Relaxed structures from a DFT study of an N dangling bond (backed by two Si) near the interface of Si2N2O on Si(001)

They can include metastable forms and reference structures, such as a clean host or a free molecule. Learned potentials proposed many of the starting structures, and made any amorphous part.

A reaction's end (H9N50O25Si161, charge +1), relaxed in r2SCAN:
245
Lattice="11.5491 0 0 0 11.5491 0 -0.0578 0.2343 28.0609" pbc="T T T"
O 7.355 7.472 0.108
N 11.333 0.249 0.167
N 3.492 3.338 0.368
Si 9.516 3.907 0.749
Si 6.539 11.516 0.724
Si 1.391 0.336 0.903
Si 5.888 7.635 0.867
Si 1.365 7.773 0.906
Si 9.71 0.124 0.988
Si 5.083 3.691 0.96
Si 10.479 7.81 0.984
Si 2.064 4.029 1.152
Si 1.897 9.81 2.04
Si 9.623 5.879 2.084
Si 5.96 9.646 2.105
Si 5.811 1.821 2.152
Si 5.582 5.716 2.191
Si 9.748 9.682 2.233
Si 9.53 2.067 2.273
Si 1.668 2.09 2.419
Si 1.918 5.99 2.369
Si 7.644 5.818 3.449
Si 3.893 9.763 3.383
Si 3.794 1.921 3.509
Si 7.631 1.997 3.617
Si 11.472 5.781 3.603
Si 7.788 9.625 3.571
Si 0.083 9.756 3.608
Si 3.822 5.932 3.695
Si 11.365 2.044 3.759
Si 3.823 0.043 4.897
Si 3.83 3.889 4.88
Si 7.672 3.95 4.909
Si 7.681 7.709 4.913
Si 11.527 7.775 4.915
Si 3.865 7.9 4.918
Si 7.699 11.581 4.921
Si 11.508 0.073 5.019
Si 11.474 3.955 5.055
Si 1.921 0.07 6.304
Si 5.755 0.063 6.262
Si 1.925 3.899 6.278
Si 5.741 3.942 6.256
Si 9.542 3.942 6.346
Si 1.92 7.791 6.271
Si 5.767 7.807 6.301
Si 9.602 7.753 6.3
Si 9.577 11.596 6.343
Si 5.759 2.013 7.612
Si 1.936 5.834 7.614
Si 5.733 5.847 7.64
Si 1.919 1.999 7.655
Si 9.579 1.998 7.67
Si 9.586 5.846 7.695
Si 1.896 9.698 7.662
Si 5.76 9.726 7.668
Si 9.574 9.676 7.691
Si 3.845 2.025 8.995
Si 7.654 2.008 9.016
Si 11.528 2.003 8.999
Si 0.009 5.804 8.986
Si 3.82 5.822 9.015
Si 7.647 5.837 9.03
Si 3.828 9.715 9.023
Si 11.527 9.691 9.025
Si 7.655 9.722 9.058
Si 0.003 7.723 10.327
Si 3.824 7.756 10.335
Si -0.019 0.095 10.365
Si 3.835 0.128 10.367
Si 7.658 0.12 10.409
Si -0.007 3.901 10.399
Si 3.816 3.907 10.417
Si 7.659 3.904 10.413
Si 7.641 7.765 10.361
Si 9.61 7.728 11.637
Si 9.612 0.107 11.727
Si 1.912 0.165 11.722
Si 5.718 7.724 11.712
Si 1.916 7.759 11.697
Si 5.726 0.128 11.773
Si 1.893 3.899 11.815
Si 5.732 3.882 11.792
Si 9.609 3.894 11.762
Si 9.622 9.656 12.945
Si 1.905 9.744 12.953
Si 5.694 9.677 12.986
Si 5.746 5.813 13.117
Si 1.921 5.87 13.116
Si 9.57 5.859 13.057
Si 9.654 1.982 13.176
Si 1.889 1.997 13.26
Si 5.719 2.011 13.255
Si 7.667 9.543 14.204
Si 3.772 9.698 14.337
Si -0.003 9.823 14.274
Si 11.488 5.988 14.385
Si 7.732 1.939 14.528
Si 3.851 5.798 14.511
Si 7.675 5.775 14.471
Si 3.788 1.986 14.707
Si 11.514 2.037 14.687
Si 7.659 11.368 15.593
Si 7.6 7.75 15.731
Si 3.778 7.802 15.716
Si -0.022 7.994 15.66
Si -0.004 4.185 15.842
Si 7.82 3.887 15.906
Si 3.795 11.443 15.907
Si 11.432 11.491 15.933
Si 3.807 4 16.089
Si 9.559 8.218 16.905
Si 5.845 10.694 16.892
Si 1.853 7.862 17.07
Si 5.651 8.181 17.055
Si 5.898 3.669 17.229
Si 1.82 11.1 17.242
Si 9.365 11.117 17.165
Si 9.737 4.412 17.32
Si 1.792 4.641 17.315
O 9.289 1.008 18.002
N 1.687 6.299 18.023
N 1.901 9.442 17.97
N 9.103 9.586 18.055
N 6.087 2.196 18.277
H 10.073 3.347 18.291
O 5.323 7.276 18.432
O 1.473 3.509 18.487
Si 9.767 6.574 18.456
N 1.92 0.655 18.591
N 6.307 4.69 18.636
Si 6.16 0.495 18.722
N 8.258 7.145 19.093
Si 1.716 2.201 19.397
Si 5.505 5.986 19.416
Si 8.854 1.461 19.483
Si 6.643 3.264 19.515
Si 8.301 8.841 19.473
N 11.02 7.032 19.642
N 4.86 11.222 19.612
Si 3.311 0.343 19.69
Si 1.115 6.547 19.672
Si 1.651 9.448 19.669
N 7.504 0.478 19.878
N 3.367 2.057 19.93
H 7.927 6.666 19.925
O 6.821 9.389 19.938
N 8.24 3.016 19.985
N 4.1 5.147 19.982
O 0.075 9.647 20.025
N 2.108 7.906 20.332
O 10.126 1.17 20.447
Si 4.096 3.43 20.608
N 2.514 10.627 20.588
Si 10.848 8.389 20.713
Si 5.513 10.015 20.742
N 1.343 5.308 20.784
O 6.263 6.471 20.835
N 0.817 2.481 20.935
O 5.687 3.119 20.858
N 9.228 8.771 20.943
Si 3 5.475 21.242
N 4.727 8.597 21.432
Si 7.508 0.33 21.589
Si 10.856 2.067 21.587
Si 8.447 3.263 21.694
O 10.057 3.495 21.796
Si 1.347 3.896 21.778
Si 3.074 8.13 21.796
N 3.072 3.87 21.868
N 6.036 11.142 21.994
H 7.694 4.425 22.148
Si 5.907 7.459 22.1
O -0.017 8.185 22.18
Si 2.416 10.774 22.257
N 8.727 10.966 22.331
N 8.053 1.763 22.498
N 3.056 6.583 22.516
Si 8.688 9.281 22.476
N 7.163 8.485 22.748
O 3.612 11.734 22.681
H 5.662 2.604 22.766
O 1.078 11.42 22.841
N 2.594 9.261 22.979
Si 5.12 0.317 23.206
N 10.763 1.419 23.215
Si 9.162 0.702 23.39
N 0.808 4.255 23.434
N 5.242 2.026 23.482
N 5.38 6.393 23.464
H 6.764 8.856 23.612
Si 11.107 8.066 23.737
Si 0.823 1.081 23.887
O 7.952 6.072 23.858
N 10.534 6.492 23.937
N 9.739 9.114 23.913
N 2.204 2.125 23.962
Si 3.774 5.981 23.989
Si 3.87 2.618 24.293
N 3.499 4.317 24.439
Si 11.316 5.094 24.42
Si 6.532 6.001 24.604
Si 2.195 9.358 24.632
Si 1.887 3.679 24.672
Si 9.211 5.945 24.822
N 0.882 8.215 24.841
N 5.346 11.337 24.818
H 6.869 2.116 24.932
H 1.791 10.694 24.947
N 8.519 11.548 24.89
N 9.864 4.349 25.02
H 5.059 10.408 25.11
O 6.571 4.497 25.242
Si 9.219 10.018 25.276
N 3.209 6.782 25.411
O 0.587 0.71 25.452
O 3.465 9.295 25.726
O 6.436 7.13 25.776
N 0.666 5.533 25.872
Si 1.511 6.984 25.875
N 6.882 1.969 25.96
N 4.117 2.084 25.969
Si 5.328 0.929 26.073
O 8.094 9.193 26.124
O 8.906 6.668 26.248
N 9.808 1.735 26.298
N 1.627 3.244 26.339
O 10.415 10.5 26.281
Si 8.307 0.937 26.353
Si 9.771 3.429 26.45
Si 11.003 0.477 26.544
Si 6.893 3.698 26.618
Si 7.705 7.708 26.615
Si 3.551 7.945 26.65
Si 2.929 2.444 27.157
Si 0.796 4.43 27.263
N 8.369 3.836 27.388
N 1.99 7.678 27.389
O 5.462 11.735 27.487
O 5.754 4.162 27.59
H 10.023 8.177 27.629
N 10.785 3.984 27.697
O 4.72 8.036 27.726
O 2.415 1.013 27.789
N 8.116 0.36 27.994

A reaction's end (H9N50O25Si161, charge +1), relaxed in r2SCAN:
245
Lattice="11.5491 0 0 0 11.5491 0 -0.0578 0.2343 28.0609" pbc="T T T"
O 7.361 7.461 0.118
N 11.342 0.23 0.187
N 3.515 3.335 0.367
Si 9.511 3.908 0.731
Si 6.55 11.483 0.704
Si 1.403 0.332 0.909
Si 5.116 3.7 0.934
Si 5.894 7.628 0.877
Si 1.373 7.768 0.917
Si 9.719 0.094 1.014
Si 10.487 7.804 0.999
Si 2.088 4.023 1.152
Si 1.911 9.805 2.048
Si 5.829 1.813 2.12
Si 9.632 5.868 2.088
Si 5.972 9.639 2.114
Si 5.591 5.709 2.197
Si 9.541 2.064 2.265
Si 9.768 9.666 2.266
Si 1.685 2.087 2.423
Si 1.93 5.982 2.373
Si 3.907 9.756 3.389
Si 3.819 1.919 3.496
Si 7.652 5.814 3.453
Si 7.638 1.992 3.604
Si 11.482 5.775 3.607
Si 7.796 9.616 3.583
Si 0.106 9.746 3.627
Si 3.833 5.928 3.701
Si 11.374 2.043 3.754
Si 3.836 0.046 4.893
Si 3.84 3.882 4.879
Si 7.679 3.941 4.906
Si 7.691 7.702 4.923
Si -0.007 7.765 4.927
Si 3.874 7.896 4.925
Si 7.707 11.581 4.919
Si 11.521 0.075 5.021
Si 11.485 3.95 5.059
Si 1.934 0.073 6.303
Si 5.764 0.062 6.262
Si 1.936 3.897 6.281
Si 5.75 3.94 6.257
Si 9.549 3.939 6.345
Si 9.612 7.75 6.306
Si 1.932 7.786 6.281
Si 5.776 7.803 6.308
Si 9.586 11.596 6.342
Si 5.766 2.011 7.614
Si 1.946 5.829 7.621
Si 5.74 5.843 7.644
Si 1.928 1.999 7.659
Si 9.586 1.997 7.672
Si 9.593 5.842 7.698
Si 1.905 9.701 7.663
Si 5.767 9.726 7.669
Si 9.582 9.677 7.691
Si -0.015 2.004 9.001
Si 3.852 2.026 8.999
Si 7.661 2.009 9.018
Si 0.016 5.804 8.989
Si 3.829 5.821 9.023
Si 7.654 5.836 9.033
Si -0.015 9.694 9.026
Si 3.835 9.717 9.026
Si 7.662 9.724 9.059
Si 0.008 7.726 10.328
Si 3.83 7.758 10.34
Si -0.015 0.097 10.367
Si 3.841 0.13 10.371
Si 7.662 0.122 10.411
Si -0.002 3.902 10.403
Si 3.821 3.907 10.422
Si 7.664 3.904 10.416
Si 7.645 7.767 10.363
Si 9.613 7.733 11.638
Si 9.616 0.111 11.729
Si 1.916 0.168 11.726
Si 5.724 7.731 11.717
Si 1.921 7.762 11.7
Si 5.73 0.132 11.778
Si 1.897 3.902 11.819
Si 5.738 3.885 11.796
Si 9.613 3.897 11.764
Si 9.624 9.66 12.947
Si 1.908 9.747 12.957
Si 5.7 9.683 12.995
Si 5.747 5.818 13.119
Si 1.922 5.874 13.12
Si 9.573 5.864 13.057
Si 9.656 1.986 13.179
Si 1.89 2.001 13.264
Si 5.722 2.015 13.259
Si 7.673 9.556 14.214
Si 3.774 9.702 14.343
Si -0.002 9.825 14.276
Si 11.488 5.994 14.387
Si 7.735 1.947 14.531
Si 3.852 5.804 14.514
Si 7.677 5.785 14.471
Si 3.789 1.991 14.711
Si 11.515 2.042 14.69
Si 7.664 11.383 15.607
Si 3.776 7.806 15.722
Si 7.601 7.757 15.735
Si -0.025 7.998 15.665
Si -0.008 4.191 15.845
Si 7.821 3.898 15.905
Si 3.793 11.45 15.912
Si 11.433 11.494 15.933
Si 3.801 4.006 16.093
Si 9.556 8.224 16.913
Si 5.845 10.7 16.894
Si 1.849 7.865 17.075
Si 5.651 8.187 17.057
Si 5.896 3.684 17.222
Si 1.815 11.101 17.244
Si 9.373 11.12 17.175
Si 9.734 4.425 17.325
Si 1.784 4.649 17.319
O 9.323 1.003 18.044
N 1.675 6.305 18.031
N 1.898 9.445 17.975
N 9.099 9.595 18.066
N 6.092 2.203 18.278
H 10.06 3.358 18.3
O 5.326 7.291 18.442
O 1.461 3.517 18.492
Si 9.76 6.586 18.468
N 1.904 0.657 18.597
N 6.305 4.702 18.64
Si 6.139 0.501 18.723
N 8.254 7.159 19.113
Si 1.707 2.205 19.391
Si 5.503 6 19.422
Si 8.845 1.466 19.499
Si 6.63 3.276 19.511
Si 8.297 8.856 19.483
N 4.847 11.229 19.622
Si 3.294 0.345 19.697
Si 1.107 6.553 19.681
N 11.009 7.039 19.66
Si 1.645 9.449 19.673
N 7.487 0.502 19.898
N 3.36 2.064 19.919
H 7.921 6.684 19.947
N 8.231 3.028 19.997
N 4.092 5.161 19.975
O 6.818 9.411 19.955
O 0.069 9.654 20.027
N 2.101 7.909 20.341
O 10.049 1.181 20.546
Si 4.08 3.447 20.585
N 2.5 10.63 20.594
Si 10.842 8.401 20.726
Si 5.492 10.013 20.749
N 1.337 5.312 20.79
O 6.258 6.477 20.846
N 0.806 2.484 20.934
O 5.674 3.129 20.852
N 9.225 8.808 20.954
Si 2.995 5.484 21.245
N 4.722 8.597 21.442
Si 7.476 0.288 21.587
Si 10.871 2.069 21.625
Si 8.468 3.345 21.663
O 10.061 3.501 21.825
Si 1.351 3.9 21.785
Si 3.067 8.13 21.808
N 3.071 3.873 21.857
N 6.011 11.143 22.009
Si 5.907 7.462 22.122
H 7.68 4.457 22.165
O -0.027 8.201 22.192
Si 2.391 10.77 22.265
N 8.724 11.007 22.347
N 3.062 6.583 22.522
Si 8.69 9.298 22.495
N 7.982 1.817 22.59
H 5.381 2.557 22.584
O 3.596 11.717 22.683
N 7.168 8.496 22.762
O 1.059 11.435 22.845
N 2.573 9.259 22.983
Si 5.089 0.308 23.241
N 10.755 1.427 23.245
H 7.22 2.084 23.239
N 5.226 2.03 23.436
N 0.812 4.249 23.434
Si 9.194 0.669 23.473
N 5.39 6.393 23.475
H 6.803 8.798 23.667
Si 11.102 8.072 23.753
Si 0.84 1.083 23.921
O 7.952 6.062 23.863
N 10.534 6.495 23.938
N 9.739 9.139 23.922
N 2.217 2.123 23.974
Si 3.784 5.981 24
Si 3.897 2.614 24.338
N 3.506 4.315 24.432
Si 11.324 5.098 24.424
Si 6.535 5.968 24.624
Si 2.192 9.356 24.645
Si 1.897 3.68 24.678
Si 9.213 5.935 24.828
N 5.363 11.365 24.836
N 0.879 8.216 24.853
H 1.789 10.698 24.942
N 8.516 11.554 24.928
N 9.877 4.343 25.012
O 6.573 4.468 25.234
H 5.045 10.455 25.156
Si 9.214 10.02 25.311
N 3.215 6.789 25.412
O 0.581 0.709 25.474
O 3.461 9.298 25.731
O 6.443 7.113 25.783
N 0.686 5.523 25.866
Si 1.518 6.982 25.883
N 4.151 2.082 25.986
Si 5.434 0.974 26.104
N 6.88 1.947 26.148
O 8.087 9.179 26.13
O 8.921 6.672 26.246
N 9.806 1.732 26.32
N 1.649 3.24 26.342
O 10.425 10.491 26.293
Si 8.27 0.979 26.409
Si 9.772 3.431 26.452
Si 10.992 0.477 26.57
Si 6.887 3.62 26.609
Si 7.707 7.691 26.625
Si 3.558 7.948 26.658
Si 2.954 2.436 27.162
Si 0.81 4.419 27.268
N 8.382 3.874 27.372
N 1.996 7.674 27.395
O 5.462 11.651 27.479
O 5.789 4.229 27.583
H 10.026 8.182 27.647
N 10.799 3.982 27.696
O 4.728 8.034 27.731
O 2.422 1.012 27.793
N 8.155 0.286 28.028

A reaction's end (H9N50O25Si161, charge +1), relaxed in r2SCAN:
245
Lattice="11.5491 0 0 0 11.5491 0 -0.0578 0.2343 28.0609" pbc="T T T"
O 7.363 7.482 0.101
N 11.328 0.245 0.17
N 3.497 3.345 0.385
Si 6.542 11.489 0.626
Si 9.501 3.928 0.716
Si 1.379 0.357 0.883
Si 5.905 7.624 0.86
Si 1.381 7.785 0.906
Si 9.703 0.11 0.964
Si 5.075 3.677 1.002
Si 10.486 7.82 0.995
Si 2.07 4.042 1.137
Si 9.63 5.882 2.091
Si 5.963 9.651 2.092
Si 1.9 9.825 2.052
Si 5.792 1.774 2.156
Si 5.591 5.717 2.225
Si 9.519 2.074 2.255
Si 9.764 9.686 2.253
Si 1.672 2.105 2.425
Si 1.927 5.995 2.376
Si 3.903 9.765 3.377
Si 3.792 1.901 3.512
Si 7.653 5.816 3.458
Si 7.623 1.979 3.6
Si 11.477 5.787 3.604
Si 7.786 9.627 3.56
Si 0.096 9.758 3.621
Si 11.355 2.04 3.745
Si 3.825 5.936 3.708
Si 3.829 3.882 4.888
Si 7.671 3.936 4.909
Si 7.687 7.71 4.916
Si 11.534 7.772 4.928
Si 3.862 7.906 4.929
Si 3.828 11.583 4.912
Si 7.702 11.575 4.926
Si 11.514 0.079 5.028
Si 11.478 3.953 5.056
Si 1.925 0.066 6.313
Si 5.761 0.06 6.268
Si 1.926 3.889 6.284
Si 5.746 3.93 6.258
Si 9.543 3.928 6.342
Si 1.923 7.789 6.282
Si 5.772 7.806 6.3
Si 9.604 7.755 6.301
Si 9.58 11.593 6.346
Si 5.762 2.005 7.623
Si 1.936 5.829 7.621
Si 5.737 5.843 7.64
Si 1.923 1.99 7.666
Si 9.583 1.991 7.677
Si 9.587 5.841 7.69
Si 1.899 9.694 7.672
Si 5.766 9.72 7.673
Si 9.58 9.674 7.695
Si -0.019 1.994 9.004
Si 3.852 2.016 9.004
Si 7.659 2.002 9.024
Si 0.006 5.793 8.984
Si 3.827 5.81 9.015
Si 7.651 5.825 9.028
Si 3.834 9.711 9.025
Si 11.528 9.686 9.029
Si 7.662 9.716 9.06
Si 0.003 7.717 10.322
Si 3.83 7.749 10.332
Si -0.016 0.087 10.368
Si 3.839 0.115 10.371
Si 7.663 0.11 10.414
Si -0.007 3.894 10.398
Si 3.818 3.898 10.419
Si 7.662 3.899 10.418
Si 7.649 7.759 10.359
Si 9.616 7.715 11.641
Si 1.916 0.158 11.723
Si 1.917 7.748 11.687
Si 5.727 7.71 11.711
Si 9.617 11.646 11.734
Si 5.732 0.118 11.78
Si 1.893 3.892 11.812
Si 5.735 3.873 11.797
Si 9.614 3.884 11.765
Si 9.626 9.644 12.947
Si 1.906 9.731 12.94
Si 5.699 9.663 12.988
Si 5.752 5.805 13.119
Si 9.574 5.847 13.059
Si 1.923 5.864 13.106
Si 9.655 1.975 13.178
Si 1.889 1.991 13.256
Si 5.719 1.998 13.255
Si 7.675 9.516 14.216
Si 3.766 9.684 14.336
Si 0.01 9.816 14.28
Si 11.498 5.982 14.388
Si 7.734 1.925 14.533
Si 3.846 5.794 14.506
Si 7.683 5.755 14.476
Si -0.03 2.036 14.693
Si 3.784 1.98 14.708
Si 7.644 11.351 15.586
Si 7.595 7.723 15.744
Si 3.773 7.792 15.714
Si -0.031 7.985 15.662
Si 0 4.184 15.846
Si 7.821 3.871 15.908
Si 3.793 11.431 15.896
Si 11.435 11.489 15.926
Si 3.801 3.997 16.076
Si 9.559 8.204 16.918
Si 5.83 10.672 16.895
Si 1.849 7.859 17.09
Si 5.641 8.157 17.072
Si 5.885 3.657 17.223
Si 9.363 11.098 17.168
Si 9.742 4.405 17.329
Si 1.798 4.644 17.339
Si 1.819 11.104 17.271
O 9.293 1.001 17.955
N 1.686 6.303 18.027
N 1.891 9.439 17.966
N 9.095 9.572 18.043
N 6.08 2.176 18.228
H 10.124 3.328 18.263
O 5.31 7.247 18.427
O 1.5 3.5 18.482
Si 9.774 6.562 18.483
N 1.937 0.666 18.591
N 6.304 4.684 18.602
Si 6.155 0.483 18.719
N 8.254 7.139 19.076
Si 1.736 2.208 19.433
Si 5.499 5.958 19.432
Si 8.867 1.444 19.455
Si 6.651 3.246 19.477
Si 8.289 8.83 19.493
N 4.857 11.197 19.588
Si 3.32 0.335 19.72
Si 1.121 6.545 19.703
N 11.021 7.022 19.652
Si 1.641 9.444 19.686
N 7.522 0.443 19.819
N 8.26 3.008 19.895
H 7.894 6.656 19.896
O 6.809 9.373 19.92
N 3.38 2.042 19.962
N 4.114 5.114 20.002
O 0.055 9.631 19.996
N 2.103 7.905 20.336
O 10.175 1.167 20.369
N 2.496 10.62 20.585
Si 4.138 3.381 20.697
Si 10.842 8.387 20.73
O 5.732 3.092 20.811
N 1.347 5.299 20.787
O 6.276 6.466 20.825
Si 5.516 10.014 20.77
N 0.82 2.488 20.937
N 9.219 8.746 20.949
Si 3.009 5.455 21.25
N 4.731 8.579 21.425
Si 7.51 0.302 21.547
Si 10.844 2.063 21.56
Si 8.436 3.258 21.624
O 10.05 3.499 21.738
Si 1.345 3.893 21.807
Si 3.083 8.123 21.812
N 3.061 3.866 21.883
H 7.689 4.435 22.034
N 6.04 11.146 21.975
Si 5.905 7.44 22.111
O -0.018 8.216 22.192
N 8.119 1.721 22.34
Si 2.436 10.776 22.268
N 8.728 10.943 22.314
N 3.056 6.574 22.516
Si 8.681 9.272 22.493
O 3.649 11.714 22.618
N 7.167 8.459 22.753
O 1.081 11.4 22.843
N 2.604 9.257 22.985
Si 5.146 0.436 23.201
N 10.764 1.42 23.182
Si 9.152 0.711 23.351
N 5.261 2.078 23.412
N 0.823 4.279 23.458
N 5.378 6.399 23.473
H 6.751 8.848 23.603
Si 11.109 8.098 23.759
Si 0.831 1.087 23.867
N 2.213 2.107 23.94
O 7.94 5.994 23.903
N 10.543 6.519 23.942
N 9.73 9.129 23.932
Si 3.775 5.966 23.997
H 7.568 3.044 24.093
Si 3.979 2.619 24.248
H 8.226 3.365 24.206
N 3.503 4.318 24.434
Si 11.354 5.14 24.451
Si 1.93 3.633 24.642
Si 6.51 6.012 24.644
Si 2.223 9.387 24.641
Si 9.225 5.96 24.838
N 5.407 11.365 24.789
N 0.891 8.258 24.857
H 1.843 10.734 24.949
N 8.537 11.606 24.881
N 9.928 4.395 25.064
H 5.225 10.416 25.085
Si 9.212 10.072 25.276
O 0.564 0.731 25.439
O 6.421 4.598 25.401
N 3.208 6.792 25.419
O 6.444 7.238 25.731
O 3.48 9.308 25.743
N 0.644 5.603 25.928
Si 1.516 7.024 25.887
Si 5.414 0.998 26.019
N 4.134 2.111 25.976
N 6.858 1.981 26.208
O 8.917 6.733 26.239
O 8.101 9.259 26.158
Si 8.256 1.013 26.343
N 9.796 1.762 26.344
N 1.64 3.276 26.331
O 10.416 10.518 26.29
Si 10.981 0.502 26.527
Si 9.783 3.454 26.463
Si 7.708 7.763 26.594
Si 3.57 7.955 26.644
Si 6.864 3.648 26.651
Si 2.951 2.459 27.126
Si 0.802 4.451 27.249
N 8.39 3.917 27.371
N 2.006 7.711 27.405
O 5.445 11.668 27.435
H 10.026 8.191 27.647
N 10.811 3.977 27.733
O 5.852 4.213 27.741
O 2.405 1.048 27.801
O 4.717 8.008 27.753
N 8.149 0.294 28.002
